Relaxed structures from a DFT study of N on Si's site in free-standing monolayer MoSi2N4

They can include metastable forms and reference structures, such as a clean host or a free molecule. Learned potentials proposed many of the starting structures, and made any amorphous part.

A slab (Mo36N145Si71, charge -1), relaxed in HSE06:
252
Lattice="17.2989 0 0 -8.6494 14.9813 0 0 0 23" pbc="T T F"
N 1.435 0.836 7.939
N 4.311 0.836 7.933
N 7.193 0.834 7.909
N 10.077 0.831 7.889
N 12.962 0.832 7.877
N 15.856 0.837 7.908
N -0.005 3.328 7.908
N 2.876 3.325 7.927
N 5.755 3.329 7.914
N 8.635 3.331 7.895
N 11.517 3.332 7.876
N 14.405 3.335 7.871
N -1.447 5.837 7.877
N 1.438 5.823 7.911
N 4.318 5.823 7.917
N 7.197 5.829 7.905
N 10.079 5.833 7.89
N 12.964 5.838 7.876
N -2.889 8.336 7.889
N -0.003 8.328 7.9
N 2.881 8.322 7.914
N 5.762 8.326 7.914
N 8.641 8.331 7.905
N 11.524 8.335 7.895
N -4.333 10.832 7.909
N -1.448 10.827 7.905
N 1.438 10.822 7.908
N 4.324 10.822 7.914
N 7.207 10.827 7.917
N 10.086 10.83 7.914
N -5.776 13.327 7.933
N -2.895 13.323 7.918
N -0.01 13.318 7.905
N 2.877 13.317 7.9
N 5.767 13.322 7.911
N 8.65 13.325 7.927
Si -0.007 1.669 8.435
Si 5.755 1.666 8.426
Si 8.637 1.666 8.401
Si 11.52 1.666 8.382
Si 14.404 1.669 8.38
Si -1.451 4.169 8.379
Si 1.434 4.158 8.423
Si 4.316 4.159 8.427
Si 7.196 4.163 8.408
Si 10.078 4.166 8.39
Si 12.961 4.169 8.373
Si -2.891 6.668 8.382
Si -0.006 6.661 8.399
Si 2.878 6.656 8.419
Si 5.758 6.66 8.418
Si 8.639 6.664 8.404
Si 11.522 6.668 8.39
Si -4.332 9.165 8.401
Si -1.446 9.161 8.402
Si 1.438 9.157 8.412
Si 4.321 9.157 8.42
Si 7.202 9.162 8.418
Si 10.084 9.165 8.408
Si -5.773 11.661 8.426
Si -2.89 11.659 8.416
Si -0.005 11.655 8.41
Si 2.88 11.654 8.412
Si 5.765 11.658 8.419
Si 8.647 11.661 8.427
Si -4.334 14.154 8.439
Si -1.451 14.152 8.416
Si 1.434 14.15 8.402
Si 4.319 14.153 8.399
Si 7.207 14.157 8.423
Si 2.873 1.666 8.45
Si -7.214 14.157 8.45
N 8.64 1.664 10.131
N 11.515 1.664 10.113
N 14.389 1.665 10.104
N -1.455 4.185 10.104
N 7.195 4.165 10.138
N 10.073 4.168 10.12
N 12.951 4.175 10.101
N -2.892 6.674 10.113
N -0.003 6.661 10.13
N 5.755 6.66 10.149
N 8.635 6.667 10.135
N 11.518 6.671 10.12
N -4.329 9.163 10.131
N -1.442 9.159 10.133
N 1.441 9.154 10.143
N 7.2 9.164 10.149
N 10.081 9.165 10.138
N -2.884 11.655 10.146
N 0 11.652 10.141
N 2.884 11.653 10.143
N -1.445 14.148 10.146
N 1.438 14.148 10.133
N 4.321 14.15 10.13
N -0.007 1.669 10.168
N 2.867 1.662 10.183
N 5.755 1.663 10.155
N 1.434 4.148 10.153
N 4.313 4.152 10.157
N 2.878 6.653 10.15
N 4.322 9.157 10.151
N -5.771 11.662 10.155
N 5.768 11.66 10.15
N 8.651 11.666 10.157
N -7.213 14.164 10.183
N -4.331 14.152 10.168
N 7.216 14.162 10.153
Mo 12.951 2.509 11.329
Mo 15.819 2.519 11.325
Mo 11.516 5.004 11.343
Mo 14.394 5.008 11.329
Mo -0.005 0.019 11.422
Mo 2.879 0.003 11.418
Mo 5.767 -0.001 11.388
Mo 8.65 0.001 11.369
Mo 11.529 0.004 11.358
Mo 14.409 0.01 11.356
Mo 1.422 2.492 11.422
Mo 4.313 2.489 11.402
Mo 7.205 2.499 11.369
Mo 10.082 2.502 11.353
Mo -0.013 4.995 11.356
Mo 2.873 4.985 11.383
Mo 5.756 4.993 11.38
Mo 8.638 4.999 11.361
Mo -1.447 7.491 11.358
Mo 1.435 7.487 11.373
Mo 4.316 7.49 11.384
Mo 7.198 7.496 11.376
Mo 10.08 7.497 11.361
Mo 12.966 7.496 11.352
Mo -2.884 9.987 11.369
Mo 0 9.986 11.371
Mo 2.881 9.989 11.377
Mo 5.762 9.996 11.384
Mo 8.645 9.997 11.38
Mo 11.529 9.989 11.369
Mo -7.207 12.498 11.402
Mo -4.324 12.484 11.388
Mo -1.44 12.483 11.376
Mo 1.443 12.485 11.371
Mo 4.325 12.492 11.373
Mo 7.21 12.498 11.383
N 14.376 1.697 12.548
N -1.49 4.18 12.548
N 5.784 1.668 12.607
N 8.657 1.669 12.593
N 11.529 1.675 12.58
N 1.428 4.157 12.602
N 4.319 4.159 12.618
N 7.207 4.165 12.6
N 10.084 4.168 12.582
N 12.953 4.174 12.563
N 2.868 6.648 12.614
N -2.893 6.656 12.58
N -0.011 6.65 12.593
N 5.758 6.659 12.611
N 8.643 6.662 12.597
N 11.523 6.661 12.582
N -4.325 9.146 12.593
N -1.441 9.148 12.597
N 1.439 9.151 12.604
N 4.319 9.159 12.614
N 7.203 9.162 12.611
N 10.088 9.154 12.6
N -5.761 11.634 12.607
N -2.875 11.643 12.608
N 0.006 11.649 12.603
N 2.885 11.656 12.604
N 5.767 11.67 12.614
N 8.648 11.658 12.617
N -4.312 14.142 12.63
N -1.43 14.147 12.608
N 1.448 14.152 12.597
N 4.326 14.162 12.593
N 7.205 14.163 12.602
N -0.136 1.743 12.672
N 2.878 1.653 12.66
N -7.2 14.159 12.66
N -0.278 1.825 14.069
Si 5.808 1.654 14.344
Si 8.675 1.663 14.327
Si 11.547 1.672 14.314
Si 14.414 1.712 14.269
Si 1.419 4.023 14.329
Si -1.483 4.14 14.269
Si 7.207 4.161 14.334
Si 10.083 4.167 14.315
Si 12.948 4.177 14.296
Si -2.882 6.642 14.314
Si 0.003 6.614 14.326
Si 5.755 6.653 14.346
Si 8.642 6.663 14.33
Si 11.524 6.662 14.315
Si -4.311 9.134 14.327
Si -1.427 9.133 14.331
Si 1.45 9.136 14.338
Si 4.326 9.154 14.349
Si 7.207 9.168 14.346
Si 10.091 9.156 14.334
Si -5.736 11.621 14.344
Si -2.862 11.636 14.345
Si 0.02 11.64 14.338
Si 2.904 11.655 14.338
Si -1.417 14.139 14.345
Si 1.468 14.147 14.331
Si 4.365 14.169 14.326
Si 7.316 14.238 14.329
Si 4.314 4.13 14.355
Si 2.861 6.608 14.352
Si 5.799 11.696 14.352
Si 8.671 11.677 14.355
Si -4.302 14.136 14.381
Si 2.889 1.571 14.455
Si -7.124 14.191 14.455
N 15.955 1.01 14.654
N -0.105 3.155 14.654
N 7.258 0.824 14.836
N 10.119 0.833 14.825
N 13.002 0.855 14.813
N 5.782 3.325 14.838
N 8.655 3.33 14.825
N 11.523 3.337 14.811
N 14.374 3.354 14.794
N 1.411 5.733 14.832
N -1.447 5.791 14.813
N 4.32 5.808 14.847
N 7.206 5.827 14.836
N 10.086 5.829 14.821
N 12.963 5.831 14.811
N -2.87 8.298 14.825
N 0.011 8.288 14.829
N 2.883 8.294 14.841
N 5.767 8.322 14.846
N 8.648 8.324 14.836
N 11.534 8.317 14.825
N -4.293 10.78 14.836
N -1.416 10.796 14.836
N 1.463 10.807 14.836
N 4.349 10.834 14.841
N 7.221 10.833 14.847
N 10.102 10.808 14.838
N -2.84 13.292 14.848
N 0.033 13.306 14.836
N 2.919 13.325 14.83
N 5.832 13.389 14.832
N 4.433 0.814 14.855
N 2.892 3.294 14.855
N -5.696 13.232 14.855
N 8.684 13.327 14.855
N 1.724 0.669 15.129

A slab (Mo36N145Si71, charge -1), relaxed in HSE06:
252
Lattice="17.2989 0 0 -8.6494 14.9813 0 0 0 23" pbc="T T F"
N 12.962 0.831 7.937
N 11.52 3.332 7.942
N 14.405 3.335 7.933
N -1.447 5.837 7.937
N 12.965 5.836 7.942
N 1.436 0.836 7.991
N 4.312 0.836 7.989
N 7.195 0.834 7.967
N 10.078 0.831 7.952
N 15.856 0.836 7.967
N -0.004 3.328 7.967
N 2.876 3.326 7.983
N 5.756 3.329 7.972
N 8.637 3.331 7.957
N 1.438 5.823 7.972
N 4.319 5.824 7.975
N 7.198 5.829 7.965
N 10.08 5.832 7.953
N -2.889 8.334 7.952
N -0.002 8.328 7.961
N 2.881 8.322 7.974
N 5.762 8.326 7.973
N 8.642 8.33 7.965
N 11.525 8.333 7.957
N -4.332 10.83 7.967
N -1.447 10.826 7.965
N 1.439 10.821 7.968
N 4.324 10.822 7.974
N 7.206 10.826 7.975
N 10.086 10.829 7.972
N -5.775 13.326 7.989
N -2.893 13.323 7.975
N -0.008 13.318 7.965
N 2.878 13.316 7.961
N 5.767 13.321 7.972
N 8.649 13.324 7.983
Si 11.522 1.666 8.447
Si 14.404 1.668 8.438
Si -1.451 4.17 8.438
Si 12.963 4.168 8.441
Si -2.89 6.667 8.447
Si -0.005 1.668 8.491
Si 2.874 1.666 8.504
Si 5.756 1.666 8.482
Si 8.639 1.666 8.463
Si 1.435 4.158 8.482
Si 4.316 4.16 8.483
Si 7.198 4.163 8.468
Si 10.08 4.165 8.454
Si -0.006 6.661 8.461
Si 2.878 6.656 8.479
Si 5.759 6.66 8.476
Si 8.64 6.664 8.465
Si 11.524 6.666 8.454
Si -4.331 9.164 8.463
Si -1.446 9.161 8.464
Si 1.438 9.157 8.472
Si 4.321 9.157 8.479
Si 7.203 9.161 8.476
Si 10.084 9.163 8.468
Si -5.772 11.66 8.482
Si -2.889 11.658 8.474
Si -0.005 11.655 8.47
Si 2.88 11.654 8.472
Si 5.765 11.657 8.479
Si 8.647 11.66 8.483
Si -7.214 14.157 8.504
Si -4.333 14.154 8.493
Si -1.45 14.151 8.474
Si 1.435 14.15 8.464
Si 4.319 14.153 8.461
Si 7.207 14.156 8.482
N -0.002 1.666 10.224
N 2.866 1.664 10.236
N 5.758 1.663 10.212
N 8.641 1.664 10.193
N 11.517 1.665 10.178
N 14.386 1.662 10.162
N 1.435 4.146 10.213
N -1.454 4.188 10.162
N 4.314 4.155 10.213
N 7.196 4.164 10.199
N 10.077 4.167 10.184
N 12.955 4.172 10.17
N -2.891 6.671 10.178
N -0.003 6.661 10.191
N 2.878 6.652 10.21
N 5.755 6.661 10.207
N 8.636 6.666 10.196
N 11.521 6.668 10.184
N -4.329 9.162 10.193
N -1.442 9.158 10.195
N 1.441 9.154 10.203
N 4.322 9.157 10.211
N 7.2 9.163 10.207
N 10.083 9.164 10.199
N -5.77 11.66 10.211
N -2.884 11.655 10.205
N 0 11.652 10.201
N 2.884 11.653 10.203
N 5.769 11.66 10.21
N 8.649 11.664 10.213
N -1.445 14.149 10.205
N 1.438 14.148 10.195
N -7.216 14.164 10.236
N -4.33 14.152 10.222
N 4.321 14.15 10.191
N 7.218 14.162 10.213
Mo 5.766 -0.001 11.444
Mo 8.649 0.001 11.429
Mo 11.53 0.004 11.421
Mo 14.41 0.01 11.417
Mo 7.205 2.499 11.43
Mo 10.083 2.501 11.416
Mo 12.956 2.505 11.399
Mo 15.822 2.517 11.366
Mo -0.012 4.994 11.417
Mo 2.873 4.985 11.443
Mo 5.757 4.993 11.438
Mo 8.64 4.999 11.423
Mo 11.519 5.001 11.41
Mo 14.399 5.005 11.399
Mo -1.447 7.491 11.42
Mo 1.436 7.487 11.433
Mo 4.316 7.49 11.443
Mo 7.199 7.496 11.435
Mo 10.082 7.496 11.423
Mo 12.967 7.495 11.416
Mo -2.884 9.987 11.429
Mo -0.001 9.986 11.431
Mo 2.881 9.989 11.437
Mo 5.763 9.995 11.443
Mo 8.645 9.995 11.438
Mo 11.529 9.989 11.43
Mo -4.324 12.485 11.444
Mo -1.44 12.484 11.435
Mo 1.443 12.485 11.431
Mo 4.325 12.492 11.433
Mo 7.21 12.497 11.443
Mo -0.007 0.018 11.483
Mo 2.878 0.003 11.468
Mo 1.422 2.494 11.483
Mo 4.315 2.491 11.454
Mo -7.208 12.495 11.453
N 11.529 1.674 12.643
N 14.395 1.693 12.611
N -1.477 4.165 12.611
N 10.084 4.167 12.646
N 12.958 4.171 12.634
N -2.893 6.657 12.643
N 11.524 6.661 12.646
N -0.14 1.745 12.742
N 2.886 1.659 12.701
N 5.779 1.667 12.666
N 8.655 1.668 12.655
N 1.426 4.156 12.666
N 4.321 4.16 12.674
N 7.207 4.165 12.66
N -0.009 6.649 12.653
N 2.869 6.649 12.673
N 5.759 6.659 12.67
N 8.643 6.662 12.657
N -4.325 9.149 12.655
N -1.441 9.149 12.658
N 1.439 9.151 12.664
N 4.319 9.159 12.673
N 7.203 9.161 12.67
N 10.088 9.155 12.66
N -5.762 11.64 12.666
N -2.877 11.645 12.667
N 0.005 11.649 12.663
N 2.885 11.657 12.664
N 5.767 11.669 12.673
N 8.649 11.656 12.674
N -7.202 14.149 12.701
N -4.315 14.143 12.683
N -1.433 14.147 12.667
N 1.447 14.152 12.658
N 4.328 14.161 12.653
N 7.205 14.165 12.666
N -0.621 2.023 14.054
Si 14.444 1.717 14.344
Si -1.473 4.111 14.344
Si 5.791 1.654 14.404
Si 8.668 1.663 14.39
Si 11.55 1.673 14.379
Si 1.43 4.026 14.393
Si 4.319 4.134 14.411
Si 7.206 4.16 14.394
Si 10.083 4.166 14.379
Si 12.951 4.175 14.372
Si -2.881 6.639 14.379
Si -0.002 6.609 14.388
Si 2.861 6.61 14.412
Si 5.756 6.654 14.405
Si 8.642 6.663 14.391
Si 11.525 6.663 14.379
Si -4.314 9.14 14.389
Si -1.429 9.133 14.392
Si 1.447 9.136 14.399
Si 4.325 9.155 14.408
Si 7.206 9.167 14.404
Si 10.091 9.157 14.394
Si -5.744 11.636 14.404
Si -2.866 11.639 14.403
Si 0.017 11.642 14.397
Si 2.902 11.657 14.399
Si 5.797 11.695 14.412
Si 8.67 11.671 14.411
Si -4.309 14.14 14.431
Si -1.421 14.141 14.403
Si 1.467 14.149 14.392
Si 4.366 14.176 14.388
Si 7.32 14.226 14.393
Si 2.864 1.585 14.486
Si -7.149 14.205 14.486
N 15.956 0.973 14.792
N -0.073 3.173 14.792
N 4.399 0.817 14.91
N 7.244 0.826 14.895
N 10.115 0.834 14.886
N 13.005 0.861 14.867
N 2.901 3.297 14.909
N 5.78 3.324 14.898
N 8.653 3.33 14.887
N 11.52 3.337 14.876
N 14.368 3.357 14.882
N 1.414 5.735 14.893
N -1.451 5.785 14.867
N 4.321 5.81 14.905
N 7.205 5.827 14.896
N 10.085 5.829 14.883
N 12.961 5.833 14.876
N -2.873 8.301 14.886
N 0.008 8.287 14.889
N 2.882 8.296 14.901
N 5.767 8.323 14.905
N 8.648 8.325 14.895
N 11.533 8.32 14.887
N -4.301 10.792 14.895
N -1.42 10.799 14.895
N 1.461 10.809 14.895
N 4.347 10.834 14.901
N 7.22 10.831 14.905
N 10.102 10.81 14.898
N -5.716 13.26 14.91
N -2.849 13.297 14.904
N 0.029 13.308 14.895
N 2.918 13.327 14.889
N 8.687 13.317 14.909
N 5.831 13.386 14.893
N 1.604 0.739 15.067

A slab (Mo36N145Si71, charge -2, net moment 1 μB), relaxed in r2SCAN+rVV10:
252
Lattice="17.3378 0 0 -8.6689 15.015 0 0 0 23" pbc="T T F"
N 7.223 0.836 7.846
N 10.116 0.837 7.846
N 2.893 3.338 7.838
N 5.781 3.337 7.838
N 8.669 3.338 7.835
N 11.558 3.337 7.838
N 14.448 3.336 7.847
N -1.445 5.845 7.832
N 4.337 5.844 7.835
N 7.225 5.843 7.834
N 10.113 5.843 7.834
N 13.002 5.842 7.835
N 1.447 5.851 7.821
N 8.669 8.35 7.842
N 11.556 8.35 7.841
N -2.891 8.351 7.837
N 0.001 8.355 7.835
N 2.894 8.356 7.836
N 5.783 8.351 7.843
N -1.447 10.855 7.848
N 1.449 10.857 7.848
N 1.441 0.84 7.882
N 4.334 0.835 7.851
N 13.009 0.839 7.862
N 15.897 0.841 7.883
N 0.001 3.337 7.851
N -4.341 10.857 7.856
N 4.343 10.859 7.856
N 7.229 10.858 7.864
N 10.11 10.857 7.863
N -5.789 13.36 7.882
N -2.895 13.354 7.859
N 0.001 13.354 7.851
N 2.898 13.357 7.86
N 5.791 13.361 7.884
N 8.67 13.361 7.891
Si 1.448 4.18 8.336
Si 4.337 4.173 8.349
Si 7.224 4.173 8.345
Si 10.113 4.173 8.344
Si 13.003 4.172 8.349
Si -2.89 6.68 8.342
Si 0.001 6.682 8.338
Si 2.892 6.683 8.339
Si 5.781 6.68 8.347
Si 8.669 6.679 8.345
Si 11.557 6.678 8.345
Si 1.447 9.187 8.35
Si 0 1.676 8.399
Si 2.892 1.672 8.369
Si 5.778 1.67 8.359
Si 8.669 1.67 8.351
Si 11.561 1.671 8.361
Si 14.451 1.673 8.383
Si -1.445 4.175 8.35
Si -4.337 9.185 8.354
Si -1.446 9.185 8.35
Si 4.339 9.188 8.354
Si 7.227 9.186 8.359
Si 10.112 9.185 8.357
Si -5.785 11.69 8.38
Si -2.893 11.687 8.365
Si 0.001 11.687 8.36
Si 2.896 11.689 8.366
Si 5.787 11.692 8.381
Si 8.67 11.692 8.389
Si -7.228 14.194 8.412
Si -4.339 14.189 8.382
Si -1.447 14.185 8.363
Si 1.448 14.186 8.364
Si 4.342 14.19 8.384
Si 7.231 14.195 8.413
N -0.003 1.68 10.127
N 2.902 1.663 10.092
N 5.777 1.666 10.086
N 8.668 1.665 10.078
N 11.56 1.665 10.087
N 14.451 1.669 10.109
N -1.451 4.177 10.074
N 1.456 4.2 10.056
N 4.342 4.169 10.075
N 7.224 4.173 10.072
N 10.111 4.171 10.071
N 12.997 4.168 10.075
N -2.893 6.682 10.069
N 0 6.687 10.065
N 2.895 6.691 10.066
N 5.782 6.679 10.074
N 8.668 6.678 10.073
N 11.555 6.677 10.072
N -4.336 9.182 10.08
N -1.446 9.183 10.079
N 1.447 9.185 10.078
N 4.338 9.188 10.081
N 7.227 9.186 10.086
N 10.111 9.184 10.084
N -5.788 11.691 10.106
N -2.893 11.683 10.092
N 0.001 11.682 10.088
N 2.895 11.686 10.093
N 5.789 11.694 10.107
N 8.672 11.699 10.116
N -7.237 14.204 10.143
N -4.342 14.186 10.108
N -1.447 14.181 10.09
N 1.448 14.181 10.091
N 4.345 14.188 10.111
N 7.245 14.206 10.143
Mo 5.777 0.002 11.341
Mo 8.668 0 11.332
Mo 11.561 0.002 11.342
Mo 1.468 2.537 11.298
Mo 4.333 2.501 11.341
Mo 7.224 2.504 11.32
Mo 10.111 2.504 11.321
Mo 13.002 2.502 11.338
Mo 0.002 5.021 11.304
Mo 2.902 5.023 11.306
Mo 5.781 5.007 11.319
Mo 8.667 5.007 11.315
Mo 11.553 5.006 11.316
Mo 14.437 5.013 11.309
Mo -4.337 7.509 11.319
Mo -1.446 7.511 11.318
Mo 1.447 7.514 11.317
Mo 4.339 7.516 11.318
Mo 7.225 7.512 11.321
Mo 10.112 7.51 11.32
Mo -5.781 10.011 11.331
Mo -2.89 10.011 11.329
Mo 0 10.012 11.327
Mo 2.892 10.015 11.33
Mo 5.783 10.016 11.334
Mo 8.67 10.018 11.339
Mo -4.337 12.516 11.347
Mo -1.446 12.513 11.336
Mo 1.446 12.514 11.336
Mo 4.339 12.519 11.349
Mo 0.01 0.032 11.423
Mo 2.883 0.01 11.373
Mo 14.459 0.011 11.373
Mo -1.453 2.528 11.358
Mo -7.226 12.531 11.375
Mo 7.23 12.531 11.37
N -1.472 4.205 12.543
N 1.475 4.213 12.523
N 2.876 1.68 12.599
N 5.792 1.677 12.568
N 8.667 1.673 12.566
N 11.544 1.676 12.571
N 14.439 1.682 12.605
N 4.338 4.179 12.568
N 7.226 4.175 12.561
N 10.108 4.174 12.56
N 12.991 4.179 12.563
N -2.893 6.673 12.562
N 0 6.674 12.558
N 2.896 6.681 12.559
N 5.781 6.675 12.562
N 8.668 6.673 12.562
N 11.555 6.672 12.561
N -4.333 9.167 12.569
N -1.444 9.172 12.57
N 1.445 9.174 12.57
N 4.335 9.174 12.571
N 7.225 9.172 12.574
N 10.114 9.169 12.573
N -5.774 11.659 12.583
N -2.887 11.673 12.582
N 0 11.675 12.577
N 2.888 11.676 12.582
N 5.779 11.67 12.588
N 8.67 11.674 12.601
N -4.331 14.179 12.596
N -1.443 14.18 12.58
N 1.442 14.181 12.58
N 4.332 14.182 12.599
N 7.227 14.192 12.635
N 0.035 1.855 12.656
N -7.219 14.2 12.657
N 0.52 2.243 13.884
Si 5.774 1.659 14.307
Si 8.661 1.662 14.3
Si 11.543 1.659 14.308
Si -1.5 4.13 14.265
Si 1.474 4.126 14.264
Si 4.329 4.149 14.31
Si 7.219 4.166 14.294
Si 10.105 4.166 14.293
Si 12.99 4.152 14.299
Si -2.886 6.649 14.298
Si 0.004 6.636 14.293
Si 2.889 6.656 14.297
Si 5.776 6.665 14.295
Si 8.666 6.668 14.295
Si 11.558 6.663 14.294
Si -4.326 9.152 14.303
Si -1.441 9.158 14.304
Si 1.443 9.159 14.304
Si 4.331 9.164 14.305
Si 7.223 9.171 14.308
Si 10.113 9.167 14.307
Si -5.766 11.645 14.32
Si -2.89 11.67 14.318
Si -0.001 11.668 14.312
Si 2.89 11.671 14.318
Si 5.777 11.671 14.328
Si 8.668 11.688 14.342
Si -4.356 14.186 14.35
Si -1.451 14.174 14.316
Si 1.444 14.173 14.316
Si 4.349 14.18 14.348
Si 2.779 1.615 14.401
Si 14.483 1.607 14.391
Si 7.228 14.249 14.426
Si -7.206 14.2 14.463
N -0.023 3.333 14.637
N 4.372 0.841 14.797
N 7.231 0.83 14.805
N 10.093 0.829 14.806
N 12.941 0.831 14.819
N 2.907 3.341 14.825
N 5.789 3.336 14.799
N 8.663 3.335 14.797
N 11.536 3.336 14.799
N 14.41 3.331 14.803
N -1.446 5.806 14.793
N 1.453 5.816 14.783
N 4.339 5.833 14.796
N 7.224 5.835 14.797
N 10.109 5.835 14.796
N 12.997 5.83 14.796
N -2.882 8.316 14.803
N 0.001 8.315 14.799
N 2.887 8.326 14.802
N 5.777 8.33 14.803
N 8.667 8.329 14.805
N 11.56 8.326 14.802
N -4.316 10.802 14.812
N -1.441 10.825 14.811
N 1.441 10.827 14.811
N 4.325 10.82 14.814
N 7.221 10.823 14.819
N 10.116 10.818 14.816
N -5.736 13.258 14.828
N -2.882 13.333 14.818
N -0.002 13.335 14.813
N 2.879 13.333 14.82
N 5.758 13.299 14.833
N 8.664 13.317 14.858
N 15.737 0.759 14.985
N 1.716 0.625 15.179
